Relaxed structures from a DFT study of CH3N(C)CH2CH2N(CH)CH3 adsorbed on Al/Co-terminated CoAl(110)

They can include metastable forms and reference structures, such as a clean host or a free molecule. Learned potentials proposed many of the starting structures, and made any amorphous part.

A slab (Al32C6Co32H11N2), relaxed in rev-vdW-DF2 with the first 32 atoms held:
83
Lattice="9.8332 0 0 -3.2777 9.2708 0 0 0 25" pbc="T T F"
Al 0 0 6
Co 2.458 0 6
Al 4.917 0 6
Co 7.375 0 6
Co -0.819 2.318 6
Al 1.639 2.318 6
Co 4.097 2.318 6
Al 6.555 2.318 6
Al -1.639 4.635 6
Co 0.819 4.635 6
Al 3.278 4.635 6
Co 5.736 4.635 6
Co -2.458 6.953 6
Al 0 6.953 6
Co 2.458 6.953 6
Al 4.917 6.953 6
Co 0.819 1.159 8.007
Al 3.278 1.159 8.007
Co 5.736 1.159 8.007
Al 8.194 1.159 8.007
Al 0 3.477 8.007
Co 2.458 3.477 8.007
Al 4.917 3.477 8.007
Co 7.375 3.477 8.007
Co -0.819 5.794 8.007
Al 1.639 5.794 8.007
Co 4.097 5.794 8.007
Al 6.555 5.794 8.007
Al -1.639 8.112 8.007
Co 0.819 8.112 8.007
Al 3.278 8.112 8.007
Co 5.736 8.112 8.007
Al 4.913 0.014 10.029
Al 9.821 0.014 10.034
Al 1.637 2.319 10.003
Co 4.095 2.319 10.001
Al 6.555 2.316 10.003
Co 9.013 2.316 10.008
Al -1.63 4.615 10.018
Co 0.812 4.643 10.013
Al 3.279 4.627 10.045
Co 5.721 4.646 10.011
Al 0.007 6.952 9.986
Co 2.467 6.952 10.032
Al 4.913 6.958 9.996
Co 7.371 6.955 9.988
Co -0.812 9.265 9.999
Co 4.106 9.266 10.012
Co 7.357 3.419 11.949
Co 0.847 1.22 11.955
Co 5.752 1.212 11.954
Co 2.429 3.416 11.956
Al 6.682 5.716 12.013
Co -0.744 5.906 12.008
Co 0.74 7.988 12.039
Al -1.746 8.187 12.015
Al 3.301 1.121 12.146
Al 4.894 3.485 12.123
Al 1.711 5.725 12.099
Co 4.175 5.879 12.079
Co 5.643 7.973 12.055
Al 3.175 8.203 12.078
Al 8.224 1.12 12.155
Al -0.029 3.512 12.166
C -0.23 7.085 13.341
C 5.236 6.807 13.457
H 4.098 6.206 13.608
N -0.514 7.239 14.648
H -2.845 8.246 14.579
H -1.775 5.599 14.694
N 5.722 6.615 14.72
H 0.976 8.675 14.928
H 4.3 5.152 15.237
C 6.869 7.366 15.231
C -1.642 6.532 15.262
C 0.069 8.325 15.435
H 5.989 4.661 15.505
H -0.632 9.175 15.518
C 5.283 5.508 15.569
H 6.615 7.722 16.244
H -1.37 6.278 16.3
H 0.312 7.961 16.446
H 5.222 5.846 16.614

A slab (Al32C6Co32H11N2), relaxed in rev-vdW-DF2 with the first 32 atoms held:
83
Lattice="9.8332 0 0 -3.2777 9.2708 0 0 0 25" pbc="T T F"
Al 0 0 6
Co 2.458 0 6
Al 4.917 0 6
Co 7.375 0 6
Co -0.819 2.318 6
Al 1.639 2.318 6
Co 4.097 2.318 6
Al 6.555 2.318 6
Al -1.639 4.635 6
Co 0.819 4.635 6
Al 3.278 4.635 6
Co 5.736 4.635 6
Co -2.458 6.953 6
Al 0 6.953 6
Co 2.458 6.953 6
Al 4.917 6.953 6
Co 0.819 1.159 8.007
Al 3.278 1.159 8.007
Co 5.736 1.159 8.007
Al 8.194 1.159 8.007
Al 0 3.477 8.007
Co 2.458 3.477 8.007
Al 4.917 3.477 8.007
Co 7.375 3.477 8.007
Co -0.819 5.794 8.007
Al 1.639 5.794 8.007
Co 4.097 5.794 8.007
Al 6.555 5.794 8.007
Al -1.639 8.112 8.007
Co 0.819 8.112 8.007
Al 3.278 8.112 8.007
Co 5.736 8.112 8.007
Al 9.829 0 10.007
Co -0.814 2.317 10.002
Al 1.633 2.326 10.026
Co 4.115 2.33 10.02
Al 6.571 2.32 10.027
Al -1.638 4.638 9.995
Co 0.822 4.631 9.999
Al 3.275 4.637 10.02
Co 5.723 4.618 10.023
Al 4.92 6.944 10.034
Co -2.459 6.956 9.998
Al -0.012 6.951 10.021
Co 2.458 6.959 10.003
Co -0.814 9.267 10.001
Al 1.637 9.267 9.979
Co 4.087 9.27 10.01
Co 0.785 1.138 11.945
Co 7.433 3.508 11.929
Co -0.858 5.766 11.945
Co 5.764 8.134 11.948
Co 5.672 1.04 11.982
Al 3.188 1.239 12.037
Co 2.514 3.596 12.044
Co 4.006 5.683 12.049
Co 0.892 8.228 12.018
Al 8.157 1.163 12.139
Al 6.516 5.805 12.094
Al 1.552 5.874 12.063
Al 3.357 8.031 12.139
Al -1.606 8.108 12.135
Al 0.045 3.471 12.157
Al 5.037 3.387 12.299
C 4.832 0.096 13.328
C 3.422 4.512 13.534
N 4.513 3.731 14.247
H 2.785 4.963 14.325
H 3.134 2.176 14.514
H 5.713 5.447 14.552
N 4.699 0.231 14.655
H 6.024 1.821 14.873
H 0.461 7.662 14.87
C 3.995 2.598 15.06
C 5.335 4.588 15.122
C 5.06 1.502 15.299
C 0.595 8.588 15.442
H 6.187 4.019 15.522
H -0.402 9.025 15.635
H 3.603 3.001 16.013
H 4.716 4.969 15.957
H 5.197 1.311 16.373
H 1.085 8.375 16.405

A slab (Al32C6Co32H11N2), relaxed in rev-vdW-DF2 with the first 32 atoms held:
83
Lattice="9.8332 0 0 -3.2777 9.2708 0 0 0 25" pbc="T T F"
Al 0 0 6
Co 2.458 0 6
Al 4.917 0 6
Co 7.375 0 6
Co -0.819 2.318 6
Al 1.639 2.318 6
Co 4.097 2.318 6
Al 6.555 2.318 6
Al -1.639 4.635 6
Co 0.819 4.635 6
Al 3.278 4.635 6
Co 5.736 4.635 6
Co -2.458 6.953 6
Al 0 6.953 6
Co 2.458 6.953 6
Al 4.917 6.953 6
Co 0.819 1.159 8.007
Al 3.278 1.159 8.007
Co 5.736 1.159 8.007
Al 8.194 1.159 8.007
Al 0 3.477 8.007
Co 2.458 3.477 8.007
Al 4.917 3.477 8.007
Co 7.375 3.477 8.007
Co -0.819 5.794 8.007
Al 1.639 5.794 8.007
Co 4.097 5.794 8.007
Al 6.555 5.794 8.007
Al -1.639 8.112 8.007
Co 0.819 8.112 8.007
Al 3.278 8.112 8.007
Co 5.736 8.112 8.007
Co 2.461 0.005 10.014
Al 4.916 0.002 10.038
Co 7.372 0.003 9.985
Co -0.823 2.328 10.004
Al 1.645 2.317 10.01
Co 4.098 2.303 10.009
Al 6.539 2.326 9.995
Al -1.641 4.641 10.04
Co 0.813 4.628 9.998
Al 3.265 4.641 10.022
Co 5.747 4.633 10.026
Al 0.008 6.948 10.02
Co 2.462 6.957 9.995
Al 4.916 6.95 10.013
Co 7.364 6.956 10.018
Al -3.26 9.261 9.986
Co 2.417 3.446 11.949
Co 0.794 1.062 12.019
Al 8.215 1.148 11.956
Co -0.799 5.79 11.959
Co 4.106 5.829 11.953
Co 0.844 8.097 11.962
Co 5.797 8.199 12.023
Co 5.82 1.279 12.064
Co 7.322 3.413 12.054
Al -0.004 3.461 12.107
Al 4.798 3.529 12.068
Al 1.651 5.781 12.143
Al 6.562 5.82 12.136
Al -1.56 8.065 12.138
Al 3.29 8.13 12.068
Al 3.299 1.142 12.152
C 9.698 0.108 13.318
C 6.801 2.097 13.451
H 6.9 3.348 13.588
H 3.16 9.096 14.473
N 9.564 0.235 14.652
N 7.167 1.731 14.719
H 1.195 1.727 14.819
H 5.04 7.858 15.011
C 7.071 0.36 15.196
H 8.713 3.095 15.232
C 0.761 0.927 15.434
C 5.171 8.891 15.374
C 7.753 2.722 15.623
H 1.566 0.225 15.713
H 7.072 3.581 15.734
H 6.541 0.349 16.165
H 0.327 1.35 16.35
H 5.443 8.854 16.438
H 7.912 2.269 16.61

A slab (Al32C6Co32H11N2), relaxed in rev-vdW-DF2 with the first 32 atoms held:
83
Lattice="9.8332 0 0 -3.2777 9.2708 0 0 0 25" pbc="T T F"
Al 0 0 6
Co 2.458 0 6
Al 4.917 0 6
Co 7.375 0 6
Co -0.819 2.318 6
Al 1.639 2.318 6
Co 4.097 2.318 6
Al 6.555 2.318 6
Al -1.639 4.635 6
Co 0.819 4.635 6
Al 3.278 4.635 6
Co 5.736 4.635 6
Co -2.458 6.953 6
Al 0 6.953 6
Co 2.458 6.953 6
Al 4.917 6.953 6
Co 0.819 1.159 8.007
Al 3.278 1.159 8.007
Co 5.736 1.159 8.007
Al 8.194 1.159 8.007
Al 0 3.477 8.007
Co 2.458 3.477 8.007
Al 4.917 3.477 8.007
Co 7.375 3.477 8.007
Co -0.819 5.794 8.007
Al 1.639 5.794 8.007
Co 4.097 5.794 8.007
Al 6.555 5.794 8.007
Al -1.639 8.112 8.007
Co 0.819 8.112 8.007
Al 3.278 8.112 8.007
Co 5.736 8.112 8.007
Al -0.001 0.006 10.02
Co 2.452 0.009 9.995
Al 1.631 2.318 10.026
Co 4.087 2.318 9.994
Al 6.567 2.303 10.035
Co 8.998 2.339 10.024
Al -1.635 4.637 10.039
Co 0.825 4.631 10.01
Al 3.271 4.635 9.995
Co 5.746 4.625 9.993
Co 2.475 6.941 10.011
Co -2.459 6.962 9.983
Al 0.001 6.966 10.014
Al 4.915 6.961 10.021
Al 1.635 9.261 10.006
Co 4.097 9.264 10.006
Co 5.706 1.095 11.94
Co -0.822 5.836 11.93
Co 0.823 8.139 11.947
Co 0.811 1.166 11.951
Al 4.985 3.413 12.001
Co 2.522 3.58 12.039
Co 4.042 5.675 12.024
Al 6.521 5.836 12.006
Co 5.737 8.127 11.96
Al 3.253 1.177 12.123
Al 8.191 1.159 12.106
Al 0.031 3.495 12.135
Co 7.391 3.503 12.139
Al 1.574 5.854 12.136
Al -1.63 8.13 12.151
Al 3.283 8.062 12.154
C 3.463 4.507 13.348
C 7.027 3.96 13.898
H 5.47 1.606 14.197
H 7.251 4.999 14.219
N 3.635 4.362 14.678
H 5.045 5.87 14.722
H 2.048 3.014 14.807
H 7.105 1.394 14.873
N 6.411 3.374 14.947
C 6.161 1.941 15.008
C 4.649 5.114 15.416
C 2.823 3.432 15.461
H 3.43 2.601 15.859
H 5.724 1.678 15.98
C 5.795 4.239 15.971
H 2.356 3.965 16.307
H 4.179 5.642 16.266
H 6.562 4.917 16.382
H 5.442 3.602 16.793

A slab (Al32C6Co32H11N2), relaxed in rev-vdW-DF2 with the first 32 atoms held:
83
Lattice="9.8332 0 0 -3.2777 9.2708 0 0 0 25" pbc="T T F"
Al 0 0 6
Co 2.458 0 6
Al 4.917 0 6
Co 7.375 0 6
Co -0.819 2.318 6
Al 1.639 2.318 6
Co 4.097 2.318 6
Al 6.555 2.318 6
Al -1.639 4.635 6
Co 0.819 4.635 6
Al 3.278 4.635 6
Co 5.736 4.635 6
Co -2.458 6.953 6
Al 0 6.953 6
Co 2.458 6.953 6
Al 4.917 6.953 6
Co 0.819 1.159 8.007
Al 3.278 1.159 8.007
Co 5.736 1.159 8.007
Al 8.194 1.159 8.007
Al 0 3.477 8.007
Co 2.458 3.477 8.007
Al 4.917 3.477 8.007
Co 7.375 3.477 8.007
Co -0.819 5.794 8.007
Al 1.639 5.794 8.007
Co 4.097 5.794 8.007
Al 6.555 5.794 8.007
Al -1.639 8.112 8.007
Co 0.819 8.112 8.007
Al 3.278 8.112 8.007
Co 5.736 8.112 8.007
Al 0.005 0.006 10.049
Co 2.436 0.019 10.009
Al 4.911 0.01 10.018
Co -0.797 2.296 10.012
Co 4.091 2.326 10.003
Al 6.554 2.316 10.008
Al -1.631 4.631 10.017
Co 0.831 4.634 9.996
Al 3.281 4.637 10.019
Co 5.728 4.639 10.006
Co 2.466 6.947 10.003
Al 4.907 6.939 9.987
Al 0.001 6.952 10.004
Co 7.359 6.958 9.994
Co 4.108 9.263 9.994
Al 1.641 2.319 10.059
Co 5.744 1.195 11.948
Co 7.375 3.444 11.931
Co -0.79 5.81 11.942
Co 0.794 8.1 11.928
Co 2.491 3.529 11.953
Co 4.165 5.878 12.045
Co 5.646 7.985 11.977
Al 8.19 1.136 12.106
Al 3.304 1.152 12.114
Al -0.017 3.504 12.072
Al 6.636 5.732 12.114
Al -1.644 8.092 12.056
Al 3.191 8.174 12.088
Co 0.831 1.159 12.176
Al 4.931 3.506 12.162
Al 1.664 5.818 12.157
C 4.852 7.022 13.339
C 0.933 1.386 14.014
H -2.746 8.102 14.205
H 1.281 2.382 14.337
N 4.795 7.17 14.673
H 8.067 0 14.761
H 3.854 5.333 14.95
N 0.694 0.681 15.133
C 6.797 8.566 15.158
C 5.27 8.423 15.282
C 4.07 6.236 15.534
H 3.118 6.68 15.874
H -2.518 8.036 15.973
H 4.944 8.439 16.333
H 1.176 2.322 16.354
H 4.681 5.977 16.413
C 0.832 1.287 16.457
H -0.135 1.286 16.986
H 1.559 0.719 17.06
